Relaxed crystal structures

Ca2(O2)Cl2 (C2/m), relaxed in r2SCAN:
{"group": "C2/m", "cell": {"a": 7.006, "b": 3.665, "c": 9.346, "beta": 94.91}, "sites": [["Ca", "4i", 0.6294, 0, 0.162], ["O", "4i", 0.9399, 0, 0.062], ["Cl", "4i", 0.3248, 0, 0.3255]]}
